Relaxed structures from a DFT study of the reaction SiCl2* → SiCl* + Cl* (decomposition of an adsorbed fragment; the group's Cl moves to a surface Ge atom that is bonded to its site) bridging neighbouring atoms of two dimers in one row (Ge and Ge) on otherwise clean Si(001)-2×1, with its top layer of Ge

They can include metastable forms and reference structures, such as a clean host or a free molecule. Learned potentials proposed many of the starting structures, and made any amorphous part.

A slab (Cl2Ge16H32Si97), relaxed in r2SCAN+rVV10 with the first 64 atoms held:
147
Lattice="15.3748 0 0 0 15.3748 0 0 0 25" pbc="T T F"
H 1.922 0.789 6
H 5.766 0.789 6
H 9.609 0.789 6
H 13.453 0.789 6
H 1.922 3.055 6
H 5.766 3.055 6
H 9.609 3.055 6
H 13.453 3.055 6
H 1.922 4.633 6
H 5.766 4.633 6
H 9.609 4.633 6
H 13.453 4.633 6
H 1.922 6.899 6
H 5.766 6.899 6
H 9.609 6.899 6
H 13.453 6.899 6
H 1.922 8.476 6
H 5.766 8.476 6
H 9.609 8.476 6
H 13.453 8.476 6
H 1.922 10.742 6
H 5.766 10.742 6
H 9.609 10.742 6
H 13.453 10.742 6
H 1.922 12.32 6
H 5.766 12.32 6
H 9.609 12.32 6
H 13.453 12.32 6
H 1.922 14.586 6
H 5.766 14.586 6
H 9.609 14.586 6
H 13.453 14.586 6
Si 1.922 1.922 6.968
Si 5.766 1.922 6.968
Si 9.609 1.922 6.968
Si 13.453 1.922 6.968
Si 1.922 5.766 6.968
Si 5.766 5.766 6.968
Si 9.609 5.766 6.968
Si 13.453 5.766 6.968
Si 1.922 9.609 6.968
Si 5.766 9.609 6.968
Si 9.609 9.609 6.968
Si 13.453 9.609 6.968
Si 1.922 13.453 6.968
Si 5.766 13.453 6.968
Si 9.609 13.453 6.968
Si 13.453 13.453 6.968
Si 0 1.922 8.327
Si 3.844 1.922 8.327
Si 7.687 1.922 8.327
Si 11.531 1.922 8.327
Si 0 5.766 8.327
Si 3.844 5.766 8.327
Si 7.687 5.766 8.327
Si 11.531 5.766 8.327
Si 0 9.609 8.327
Si 3.844 9.609 8.327
Si 7.687 9.609 8.327
Si 11.531 9.609 8.327
Si 0 13.453 8.327
Si 3.844 13.453 8.327
Si 7.687 13.453 8.327
Si 11.531 13.453 8.327
Si 15.326 0.002 9.678
Si 3.894 3.847 9.692
Si 7.673 3.842 9.692
Si 11.559 3.849 9.704
Si 15.348 3.844 9.692
Si 3.857 7.68 9.678
Si 7.652 7.691 9.688
Si 11.57 7.676 9.669
Si 15.337 7.683 9.678
Si 3.886 11.538 9.676
Si 7.666 11.533 9.673
Si 11.59 11.543 9.667
Si 15.363 11.532 9.681
Si 3.864 15.373 9.692
Si 7.635 15.371 9.692
Si 11.53 15.369 9.691
Si 9.625 7.658 10.946
Si 9.638 11.555 10.923
Si 1.899 0.007 10.961
Si 1.939 3.849 10.966
Si 9.608 3.866 11.009
Si 1.905 7.688 10.966
Si 1.943 11.535 10.964
Si 9.575 15.363 10.994
Si 13.427 0.011 11.105
Si 5.794 3.851 11.135
Si 13.46 3.852 11.136
Si 5.741 7.669 11.103
Si 13.45 7.661 11.107
Si 5.777 11.544 11.104
Si 13.473 11.524 11.108
Si 5.749 15.37 11.143
Si 9.7 9.626 12.195
Si 1.916 1.926 12.301
Si 9.596 1.917 12.324
Si 1.912 5.769 12.308
Si 1.941 9.613 12.299
Si 9.517 13.417 12.332
Si 1.908 13.46 12.295
Si 9.611 5.793 12.361
Si 5.763 1.928 12.532
Si 13.446 1.916 12.521
Si 5.767 5.777 12.545
Si 13.409 5.764 12.548
Si 5.736 9.601 12.452
Si 13.488 9.594 12.48
Si 5.761 13.442 12.547
Si 13.474 13.457 12.48
Si 7.82 9.587 13.511
Si 11.464 13.44 13.735
Si 0.07 1.797 13.794
Si 7.757 1.812 13.82
Si 11.455 2.044 13.815
Si 3.761 2.06 13.8
Si 3.76 5.642 13.799
Si 11.41 5.783 13.842
Si 0.054 5.9 13.792
Si 11.52 9.359 13.751
Si 0.085 9.464 13.78
Si 3.782 9.742 13.797
Si 3.748 13.328 13.79
Si 0.065 13.591 13.793
Si 7.743 5.885 13.885
Si 7.729 13.507 13.894
Ge 2.899 0.007 14.604
Ge 10.492 0.037 14.644
Ge 0.921 3.854 14.606
Ge 2.914 7.695 14.614
Ge 10.663 11.382 14.576
Ge 0.913 11.527 14.579
Ge 8.685 3.84 14.667
Ge 8.549 7.874 15.028
Ge 8.216 11.387 15.031
Ge 0.516 0.006 15.411
Ge 3.304 3.85 15.413
Ge 11.062 3.883 15.374
Ge 11.083 7.646 15.395
Ge 0.523 7.687 15.413
Ge 3.286 11.537 15.398
Ge 8.131 15.37 15.442
Si 7.79 9.545 16.635
Cl 5.761 9.473 17.041
Cl 8.774 9.661 18.441

A slab (Cl2Ge16H34Si97), relaxed in r2SCAN+rVV10 with the first 64 atoms held:
149
Lattice="15.3748 0 0 0 15.3748 0 0 0 25" pbc="T T F"
H 1.922 0.789 6
H 5.766 0.789 6
H 9.609 0.789 6
H 13.453 0.789 6
H 1.922 3.055 6
H 5.766 3.055 6
H 9.609 3.055 6
H 13.453 3.055 6
H 1.922 4.633 6
H 5.766 4.633 6
H 9.609 4.633 6
H 13.453 4.633 6
H 1.922 6.899 6
H 5.766 6.899 6
H 9.609 6.899 6
H 13.453 6.899 6
H 1.922 8.476 6
H 5.766 8.476 6
H 9.609 8.476 6
H 13.453 8.476 6
H 1.922 10.742 6
H 5.766 10.742 6
H 9.609 10.742 6
H 13.453 10.742 6
H 1.922 12.32 6
H 5.766 12.32 6
H 9.609 12.32 6
H 13.453 12.32 6
H 1.922 14.586 6
H 5.766 14.586 6
H 9.609 14.586 6
H 13.453 14.586 6
Si 1.922 1.922 6.968
Si 5.766 1.922 6.968
Si 9.609 1.922 6.968
Si 13.453 1.922 6.968
Si 1.922 5.766 6.968
Si 5.766 5.766 6.968
Si 9.609 5.766 6.968
Si 13.453 5.766 6.968
Si 1.922 9.609 6.968
Si 5.766 9.609 6.968
Si 9.609 9.609 6.968
Si 13.453 9.609 6.968
Si 1.922 13.453 6.968
Si 5.766 13.453 6.968
Si 9.609 13.453 6.968
Si 13.453 13.453 6.968
Si 0 1.922 8.327
Si 3.844 1.922 8.327
Si 7.687 1.922 8.327
Si 11.531 1.922 8.327
Si 0 5.766 8.327
Si 3.844 5.766 8.327
Si 7.687 5.766 8.327
Si 11.531 5.766 8.327
Si 0 9.609 8.327
Si 3.844 9.609 8.327
Si 7.687 9.609 8.327
Si 11.531 9.609 8.327
Si 0 13.453 8.327
Si 3.844 13.453 8.327
Si 7.687 13.453 8.327
Si 11.531 13.453 8.327
Si 15.32 0.001 9.684
Si 3.893 3.846 9.691
Si 7.67 3.843 9.689
Si 11.561 3.849 9.701
Si 15.35 3.845 9.69
Si 3.856 7.681 9.679
Si 7.645 7.684 9.678
Si 11.567 7.673 9.665
Si 15.333 7.684 9.682
Si 3.889 11.538 9.677
Si 7.67 11.535 9.674
Si 11.593 11.543 9.667
Si 15.366 11.534 9.682
Si 3.865 15.372 9.695
Si 7.637 15.373 9.694
Si 11.526 15.37 9.695
Si 9.615 7.652 10.925
Si 9.642 11.56 10.922
Si 1.896 0.005 10.962
Si 1.938 3.848 10.966
Si 9.607 3.853 11
Si 1.904 7.691 10.966
Si 1.946 11.536 10.965
Si 9.571 15.353 11.003
Si 13.419 0.006 11.116
Si 5.794 3.846 11.134
Si 13.463 3.848 11.132
Si 5.744 7.677 11.104
Si 13.44 7.673 11.111
Si 13.479 11.536 11.109
Si 5.78 11.55 11.105
Si 5.752 15.365 11.147
Si 9.709 9.607 12.149
Si 1.917 1.925 12.301
Si 9.598 1.916 12.325
Si 1.914 5.77 12.304
Si 9.601 5.784 12.34
Si 1.946 9.614 12.301
Si 9.542 13.419 12.343
Si 1.91 13.46 12.299
Si 5.764 1.924 12.534
Si 13.443 1.92 12.525
Si 5.757 5.776 12.536
Si 13.429 5.766 12.537
Si 5.752 9.612 12.455
Si 13.491 9.606 12.484
Si 13.45 13.457 12.505
Si 5.778 13.439 12.56
Si 7.853 9.611 13.492
Si 11.473 9.603 13.691
Si 0.068 1.797 13.795
Si 7.755 1.79 13.825
Si 3.761 2.057 13.8
Si 11.45 2.052 13.819
Si 3.758 5.643 13.8
Si 11.417 5.684 13.815
Si 0.063 5.902 13.796
Si 0.09 9.478 13.781
Si 3.793 9.75 13.798
Si 3.756 13.329 13.791
Si 11.437 13.409 13.764
Si 0.061 13.591 13.793
Si 7.738 5.848 13.864
Si 7.756 13.485 13.908
Ge 2.901 0.004 14.607
Ge 0.927 3.851 14.604
Ge 2.921 7.704 14.61
Ge 0.923 11.537 14.586
Ge 10.53 0.034 14.651
Ge 8.673 3.812 14.676
Ge 10.915 7.699 14.986
Ge 8.427 7.867 15.023
Ge 8.329 11.375 15.027
Ge 10.827 11.468 15.014
Ge 0.517 0.005 15.409
Ge 3.308 3.849 15.413
Ge 11.056 3.862 15.418
Ge 0.533 7.696 15.41
Ge 3.296 11.541 15.402
Ge 8.163 15.359 15.444
H 11.444 7.777 16.425
H 11.414 11.457 16.432
Si 7.788 9.588 16.63
Cl 5.769 9.472 17.061
Cl 8.804 9.611 18.423

A slab (Cl2Ge16H32Si97), relaxed in r2SCAN+rVV10 with the first 64 atoms held:
147
Lattice="15.3748 0 0 0 15.3748 0 0 0 25" pbc="T T F"
H 1.922 0.789 6
H 5.766 0.789 6
H 9.609 0.789 6
H 13.453 0.789 6
H 1.922 3.055 6
H 5.766 3.055 6
H 9.609 3.055 6
H 13.453 3.055 6
H 1.922 4.633 6
H 5.766 4.633 6
H 9.609 4.633 6
H 13.453 4.633 6
H 1.922 6.899 6
H 5.766 6.899 6
H 9.609 6.899 6
H 13.453 6.899 6
H 1.922 8.476 6
H 5.766 8.476 6
H 9.609 8.476 6
H 13.453 8.476 6
H 1.922 10.742 6
H 5.766 10.742 6
H 9.609 10.742 6
H 13.453 10.742 6
H 1.922 12.32 6
H 5.766 12.32 6
H 9.609 12.32 6
H 13.453 12.32 6
H 1.922 14.586 6
H 5.766 14.586 6
H 9.609 14.586 6
H 13.453 14.586 6
Si 1.922 1.922 6.968
Si 5.766 1.922 6.968
Si 9.609 1.922 6.968
Si 13.453 1.922 6.968
Si 1.922 5.766 6.968
Si 5.766 5.766 6.968
Si 9.609 5.766 6.968
Si 13.453 5.766 6.968
Si 1.922 9.609 6.968
Si 5.766 9.609 6.968
Si 9.609 9.609 6.968
Si 13.453 9.609 6.968
Si 1.922 13.453 6.968
Si 5.766 13.453 6.968
Si 9.609 13.453 6.968
Si 13.453 13.453 6.968
Si 0 1.922 8.327
Si 3.844 1.922 8.327
Si 7.687 1.922 8.327
Si 11.531 1.922 8.327
Si 0 5.766 8.327
Si 3.844 5.766 8.327
Si 7.687 5.766 8.327
Si 11.531 5.766 8.327
Si 0 9.609 8.327
Si 3.844 9.609 8.327
Si 7.687 9.609 8.327
Si 11.531 9.609 8.327
Si 0 13.453 8.327
Si 3.844 13.453 8.327
Si 7.687 13.453 8.327
Si 11.531 13.453 8.327
Si 15.321 0.001 9.682
Si 3.892 3.846 9.69
Si 7.668 3.844 9.687
Si 11.56 3.849 9.701
Si 15.352 3.844 9.688
Si 3.856 7.68 9.677
Si 7.649 7.685 9.683
Si 11.566 7.674 9.667
Si 15.334 7.684 9.681
Si 3.89 11.539 9.676
Si 7.675 11.535 9.678
Si 11.592 11.543 9.67
Si 15.368 11.534 9.68
Si 3.864 15.372 9.694
Si 7.636 15.372 9.693
Si 11.524 15.37 9.696
Si 9.619 7.66 10.937
Si 9.647 11.565 10.937
Si 1.896 0.004 10.962
Si 1.938 3.846 10.966
Si 9.604 3.857 10.999
Si 1.906 7.689 10.965
Si 1.947 11.535 10.964
Si 9.568 15.351 11.004
Si 13.421 0.006 11.112
Si 5.79 3.844 11.13
Si 13.465 3.844 11.128
Si 5.741 7.674 11.101
Si 13.442 7.671 11.109
Si 13.482 11.536 11.107
Si 5.779 11.552 11.102
Si 5.75 15.365 11.144
Si 9.703 9.615 12.174
Si 1.916 1.924 12.301
Si 9.594 1.918 12.317
Si 1.914 5.768 12.302
Si 9.595 5.791 12.348
Si 1.947 9.612 12.3
Si 1.912 13.459 12.298
Si 5.74 9.611 12.446
Si 9.538 13.42 12.36
Si 5.761 1.923 12.53
Si 13.443 1.918 12.522
Si 5.752 5.773 12.531
Si 13.437 5.761 12.53
Si 13.503 9.605 12.478
Si 13.459 13.457 12.5
Si 5.776 13.441 12.558
Si 7.828 9.614 13.491
Si 11.502 9.605 13.703
Si 0.067 1.795 13.795
Si 7.752 1.785 13.819
Si 11.446 2.039 13.805
Si 3.761 2.058 13.799
Si 3.756 5.642 13.798
Si 11.431 5.653 13.806
Si 0.066 5.9 13.796
Si 0.096 9.476 13.781
Si 3.791 9.75 13.798
Si 3.756 13.33 13.79
Si 11.455 13.404 13.766
Si 0.065 13.591 13.792
Si 7.726 5.846 13.865
Si 7.745 13.49 13.914
Ge 2.901 0.005 14.606
Ge 10.537 0.021 14.643
Ge 0.927 3.848 14.605
Ge 2.922 7.703 14.61
Ge 0.925 11.537 14.585
Ge 8.668 3.807 14.668
Ge 10.899 7.681 14.939
Ge 8.406 7.868 15.018
Ge 8.303 11.377 15.023
Ge 10.821 11.472 15.014
Ge 0.518 0.004 15.41
Ge 3.308 3.849 15.413
Ge 11.051 3.841 15.41
Ge 0.532 7.694 15.411
Ge 3.298 11.542 15.402
Ge 8.169 15.362 15.446
Si 7.785 9.59 16.635
Cl 5.771 9.463 17.087
Cl 8.823 9.609 18.414

A slab (Cl2Ge16H32Si97), relaxed in r2SCAN+rVV10 with the first 64 atoms held:
147
Lattice="15.3748 0 0 0 15.3748 0 0 0 25" pbc="T T F"
H 1.922 0.789 6
H 5.766 0.789 6
H 9.609 0.789 6
H 13.453 0.789 6
H 1.922 3.055 6
H 5.766 3.055 6
H 9.609 3.055 6
H 13.453 3.055 6
H 1.922 4.633 6
H 5.766 4.633 6
H 9.609 4.633 6
H 13.453 4.633 6
H 1.922 6.899 6
H 5.766 6.899 6
H 9.609 6.899 6
H 13.453 6.899 6
H 1.922 8.476 6
H 5.766 8.476 6
H 9.609 8.476 6
H 13.453 8.476 6
H 1.922 10.742 6
H 5.766 10.742 6
H 9.609 10.742 6
H 13.453 10.742 6
H 1.922 12.32 6
H 5.766 12.32 6
H 9.609 12.32 6
H 13.453 12.32 6
H 1.922 14.586 6
H 5.766 14.586 6
H 9.609 14.586 6
H 13.453 14.586 6
Si 1.922 1.922 6.968
Si 5.766 1.922 6.968
Si 9.609 1.922 6.968
Si 13.453 1.922 6.968
Si 1.922 5.766 6.968
Si 5.766 5.766 6.968
Si 9.609 5.766 6.968
Si 13.453 5.766 6.968
Si 1.922 9.609 6.968
Si 5.766 9.609 6.968
Si 9.609 9.609 6.968
Si 13.453 9.609 6.968
Si 1.922 13.453 6.968
Si 5.766 13.453 6.968
Si 9.609 13.453 6.968
Si 13.453 13.453 6.968
Si 0 1.922 8.327
Si 3.844 1.922 8.327
Si 7.687 1.922 8.327
Si 11.531 1.922 8.327
Si 0 5.766 8.327
Si 3.844 5.766 8.327
Si 7.687 5.766 8.327
Si 11.531 5.766 8.327
Si 0 9.609 8.327
Si 3.844 9.609 8.327
Si 7.687 9.609 8.327
Si 11.531 9.609 8.327
Si 0 13.453 8.327
Si 3.844 13.453 8.327
Si 7.687 13.453 8.327
Si 11.531 13.453 8.327
Si 15.319 0.001 9.683
Si 3.891 3.844 9.687
Si 7.67 3.843 9.683
Si 11.571 3.846 9.692
Si 15.36 3.842 9.682
Si 3.856 7.684 9.68
Si 7.652 7.688 9.687
Si 11.562 7.68 9.671
Si 15.33 7.685 9.681
Si 3.887 11.536 9.679
Si 7.672 11.533 9.68
Si 11.585 11.536 9.68
Si 15.363 11.535 9.676
Si 3.862 15.372 9.693
Si 7.639 15.373 9.695
Si 11.528 15.372 9.694
Si 1.895 0.005 10.962
Si 1.941 3.848 10.967
Si 9.613 3.845 10.979
Si 1.902 7.69 10.965
Si 9.615 7.68 10.955
Si 1.94 11.54 10.96
Si 9.63 11.551 10.953
Si 9.574 15.356 11.001
Si 13.42 0.002 11.115
Si 5.791 3.837 11.124
Si 13.477 3.838 11.116
Si 5.746 7.682 11.106
Si 13.438 7.679 11.113
Si 5.781 11.547 11.107
Si 13.485 11.54 11.106
Si 5.749 15.364 11.141
Si 9.734 9.618 12.24
Si 1.918 1.926 12.302
Si 9.608 1.922 12.319
Si 1.916 5.77 12.305
Si 9.627 5.774 12.312
Si 1.929 9.618 12.291
Si 1.907 13.46 12.299
Si 9.574 13.428 12.351
Si 5.764 1.92 12.532
Si 13.446 1.92 12.517
Si 5.737 5.769 12.517
Si 13.454 5.753 12.51
Si 5.724 9.614 12.473
Si 13.479 9.614 12.484
Si 13.433 13.458 12.505
Si 5.768 13.438 12.552
Si 7.812 9.59 13.565
Si 0.068 1.797 13.793
Si 7.759 1.767 13.817
Si 11.456 2.04 13.81
Si 3.762 2.057 13.8
Si 3.755 5.643 13.807
Si 11.456 5.627 13.781
Si 7.74 5.773 13.794
Si 0.068 5.9 13.798
Si 0.079 9.478 13.777
Si 3.757 9.755 13.796
Si 11.508 9.772 13.76
Si 3.751 13.329 13.793
Si 11.452 13.3 13.799
Si 0.049 13.594 13.782
Si 7.756 13.513 13.872
Ge 2.898 0.005 14.604
Ge 0.928 3.848 14.607
Ge 2.902 7.702 14.608
Ge 0.902 11.542 14.579
Ge 10.594 15.353 14.606
Ge 8.693 3.771 14.671
Ge 11.032 7.714 14.853
Ge 8.59 11.478 14.915
Ge 8.538 7.715 14.959
Ge 0.514 0.002 15.405
Ge 3.31 3.846 15.418
Ge 11.077 3.847 15.434
Ge 0.515 7.698 15.415
Ge 3.271 11.545 15.402
Ge 11.103 11.498 15.436
Ge 8.219 15.351 15.425
Si 7.716 9.583 16.193
Cl 5.71 9.35 16.687
Cl 11.726 7.725 16.932

A slab (Cl2Ge16H32Si97), relaxed in r2SCAN+rVV10 with the first 64 atoms held:
147
Lattice="15.3748 0 0 0 15.3748 0 0 0 25" pbc="T T F"
H 1.922 0.789 6
H 5.766 0.789 6
H 9.609 0.789 6
H 13.453 0.789 6
H 1.922 3.055 6
H 5.766 3.055 6
H 9.609 3.055 6
H 13.453 3.055 6
H 1.922 4.633 6
H 5.766 4.633 6
H 9.609 4.633 6
H 13.453 4.633 6
H 1.922 6.899 6
H 5.766 6.899 6
H 9.609 6.899 6
H 13.453 6.899 6
H 1.922 8.476 6
H 5.766 8.476 6
H 9.609 8.476 6
H 13.453 8.476 6
H 1.922 10.742 6
H 5.766 10.742 6
H 9.609 10.742 6
H 13.453 10.742 6
H 1.922 12.32 6
H 5.766 12.32 6
H 9.609 12.32 6
H 13.453 12.32 6
H 1.922 14.586 6
H 5.766 14.586 6
H 9.609 14.586 6
H 13.453 14.586 6
Si 1.922 1.922 6.968
Si 5.766 1.922 6.968
Si 9.609 1.922 6.968
Si 13.453 1.922 6.968
Si 1.922 5.766 6.968
Si 5.766 5.766 6.968
Si 9.609 5.766 6.968
Si 13.453 5.766 6.968
Si 1.922 9.609 6.968
Si 5.766 9.609 6.968
Si 9.609 9.609 6.968
Si 13.453 9.609 6.968
Si 1.922 13.453 6.968
Si 5.766 13.453 6.968
Si 9.609 13.453 6.968
Si 13.453 13.453 6.968
Si 0 1.922 8.327
Si 3.844 1.922 8.327
Si 7.687 1.922 8.327
Si 11.531 1.922 8.327
Si 0 5.766 8.327
Si 3.844 5.766 8.327
Si 7.687 5.766 8.327
Si 11.531 5.766 8.327
Si 0 9.609 8.327
Si 3.844 9.609 8.327
Si 7.687 9.609 8.327
Si 11.531 9.609 8.327
Si 0 13.453 8.327
Si 3.844 13.453 8.327
Si 7.687 13.453 8.327
Si 11.531 13.453 8.327
Si 3.863 -0.001 9.691
Si 7.637 -0.001 9.69
Si 15.328 0.003 9.678
Si 3.895 3.846 9.69
Si 7.678 3.842 9.691
Si 11.569 3.847 9.697
Si 15.355 3.844 9.688
Si 3.854 7.684 9.681
Si 7.645 7.688 9.681
Si 11.559 7.681 9.674
Si 15.332 7.684 9.676
Si 3.886 11.536 9.68
Si 7.671 11.53 9.681
Si 11.579 11.536 9.679
Si 15.358 11.534 9.679
Si 11.535 15.372 9.687
Si 9.601 7.658 10.947
Si 1.899 0.009 10.963
Si 9.62 3.847 10.999
Si 1.942 3.85 10.966
Si 1.9 7.69 10.964
Si 1.937 11.541 10.961
Si 9.63 11.525 10.958
Si 9.579 15.358 10.984
Si 5.75 0 11.138
Si 13.43 0.015 11.102
Si 5.796 3.847 11.129
Si 13.47 3.851 11.129
Si 5.743 7.679 11.107
Si 13.446 7.671 11.106
Si 5.781 11.544 11.11
Si 13.473 11.53 11.11
Si 9.733 9.582 12.242
Si 1.921 1.929 12.302
Si 9.607 1.905 12.322
Si 1.917 5.771 12.307
Si 9.643 5.777 12.335
Si 1.928 9.619 12.291
Si 9.556 13.424 12.318
Si 1.908 13.463 12.297
Si 5.768 1.929 12.534
Si 13.452 1.922 12.517
Si 5.753 5.778 12.531
Si 13.424 5.765 12.529
Si 5.725 9.606 12.477
Si 13.478 9.6 12.483
Si 5.758 13.446 12.542
Si 13.469 13.468 12.479
Si 7.814 9.606 13.57
Si 11.462 13.444 13.726
Si 0.073 1.8 13.793
Si 7.765 1.801 13.818
Si 3.766 2.063 13.801
Si 11.465 2.056 13.815
Si 3.759 5.647 13.806
Si 7.753 5.824 13.828
Si 11.44 5.796 13.827
Si 0.058 5.904 13.788
Si 11.512 9.425 13.76
Si 0.077 9.474 13.776
Si 3.755 9.753 13.796
Si 3.748 13.334 13.793
Si 0.06 13.599 13.789
Si 7.748 13.562 13.85
Ge 2.901 0.012 14.605
Ge 0.924 3.857 14.604
Ge 2.9 7.7 14.613
Ge 0.897 11.537 14.579
Ge 10.542 0.047 14.653
Ge 8.716 3.814 14.661
Ge 8.726 7.74 14.937
Ge 10.911 11.436 14.897
Ge 8.406 11.503 14.961
Ge 0.518 0.009 15.412
Ge 8.164 0.003 15.447
Ge 3.306 3.852 15.417
Ge 11.089 3.904 15.367
Ge 0.511 7.694 15.41
Ge 11.22 7.661 15.401
Ge 3.268 11.546 15.4
Si 7.724 9.534 16.192
Cl 5.71 9.365 16.674
Cl 11.68 11.525 16.945

A slab (Cl2Ge16H34Si97), relaxed in r2SCAN+rVV10 with the first 64 atoms held:
149
Lattice="15.3748 0 0 0 15.3748 0 0 0 25" pbc="T T F"
H 1.922 0.789 6
H 5.766 0.789 6
H 9.609 0.789 6
H 13.453 0.789 6
H 1.922 3.055 6
H 5.766 3.055 6
H 9.609 3.055 6
H 13.453 3.055 6
H 1.922 4.633 6
H 5.766 4.633 6
H 9.609 4.633 6
H 13.453 4.633 6
H 1.922 6.899 6
H 5.766 6.899 6
H 9.609 6.899 6
H 13.453 6.899 6
H 1.922 8.476 6
H 5.766 8.476 6
H 9.609 8.476 6
H 13.453 8.476 6
H 1.922 10.742 6
H 5.766 10.742 6
H 9.609 10.742 6
H 13.453 10.742 6
H 1.922 12.32 6
H 5.766 12.32 6
H 9.609 12.32 6
H 13.453 12.32 6
H 1.922 14.586 6
H 5.766 14.586 6
H 9.609 14.586 6
H 13.453 14.586 6
Si 1.922 1.922 6.968
Si 5.766 1.922 6.968
Si 9.609 1.922 6.968
Si 13.453 1.922 6.968
Si 1.922 5.766 6.968
Si 5.766 5.766 6.968
Si 9.609 5.766 6.968
Si 13.453 5.766 6.968
Si 1.922 9.609 6.968
Si 5.766 9.609 6.968
Si 9.609 9.609 6.968
Si 13.453 9.609 6.968
Si 1.922 13.453 6.968
Si 5.766 13.453 6.968
Si 9.609 13.453 6.968
Si 13.453 13.453 6.968
Si 0 1.922 8.327
Si 3.844 1.922 8.327
Si 7.687 1.922 8.327
Si 11.531 1.922 8.327
Si 0 5.766 8.327
Si 3.844 5.766 8.327
Si 7.687 5.766 8.327
Si 11.531 5.766 8.327
Si 0 9.609 8.327
Si 3.844 9.609 8.327
Si 7.687 9.609 8.327
Si 11.531 9.609 8.327
Si 0 13.453 8.327
Si 3.844 13.453 8.327
Si 7.687 13.453 8.327
Si 11.531 13.453 8.327
Si 15.319 0.001 9.684
Si 3.893 3.846 9.692
Si 7.67 3.843 9.69
Si 11.562 3.849 9.702
Si 15.353 3.844 9.689
Si 3.856 7.681 9.679
Si 7.645 7.683 9.679
Si 11.569 7.672 9.664
Si 15.335 7.683 9.681
Si 3.887 11.539 9.677
Si 7.666 11.537 9.672
Si 11.595 11.544 9.666
Si 15.369 11.535 9.68
Si 3.865 15.371 9.696
Si 7.636 15.373 9.696
Si 11.523 15.37 9.697
Si 9.616 7.65 10.923
Si 9.64 11.566 10.915
Si 1.896 0.005 10.963
Si 1.938 3.849 10.968
Si 9.606 3.855 11.002
Si 1.905 7.69 10.968
Si 1.946 11.535 10.967
Si 9.568 15.354 11.008
Si 13.418 0.005 11.117
Si 5.793 3.846 11.135
Si 13.465 3.846 11.13
Si 5.743 7.677 11.105
Si 13.442 7.671 11.109
Si 13.483 11.538 11.105
Si 5.778 11.552 11.103
Si 5.752 15.363 11.15
Si 9.7 9.611 12.134
Si 1.915 1.925 12.301
Si 9.596 1.919 12.328
Si 1.914 5.77 12.307
Si 9.597 5.786 12.345
Si 1.945 9.614 12.304
Si 9.537 13.417 12.347
Si 1.909 13.46 12.3
Si 5.761 1.923 12.535
Si 13.442 1.92 12.526
Si 5.755 5.776 12.537
Si 13.437 5.763 12.534
Si 5.75 9.615 12.452
Si 13.503 9.607 12.475
Si 13.449 13.455 12.507
Si 5.779 13.437 12.564
Si 7.851 9.612 13.487
Si 11.478 9.63 13.662
Si 0.068 1.797 13.796
Si 7.751 1.789 13.828
Si 3.759 2.057 13.801
Si 11.449 2.054 13.821
Si 3.758 5.645 13.802
Si 11.427 5.651 13.81
Si 0.066 5.904 13.802
Si 0.091 9.475 13.787
Si 3.793 9.748 13.799
Si 3.755 13.327 13.794
Si 11.434 13.403 13.766
Si 0.06 13.59 13.794
Si 7.733 5.85 13.87
Si 7.757 13.468 13.919
Ge 2.899 0.003 14.607
Ge 10.529 0.033 14.646
Ge 0.926 3.851 14.608
Ge 2.919 7.704 14.613
Ge 0.922 11.537 14.587
Ge 8.669 3.81 14.681
Ge 10.879 7.7 14.903
Ge 8.392 7.878 15.037
Ge 8.326 11.354 15.046
Ge 10.824 11.464 15.021
Ge 0.515 0.005 15.41
Ge 3.308 3.849 15.415
Ge 11.054 3.855 15.437
Ge 0.529 7.696 15.421
Ge 3.294 11.54 15.403
Ge 8.165 15.354 15.441
H 11.434 11.443 16.427
Si 7.782 9.585 16.67
Cl 11.695 7.843 16.938
Cl 5.754 9.461 17.065
H 8.456 9.589 17.996
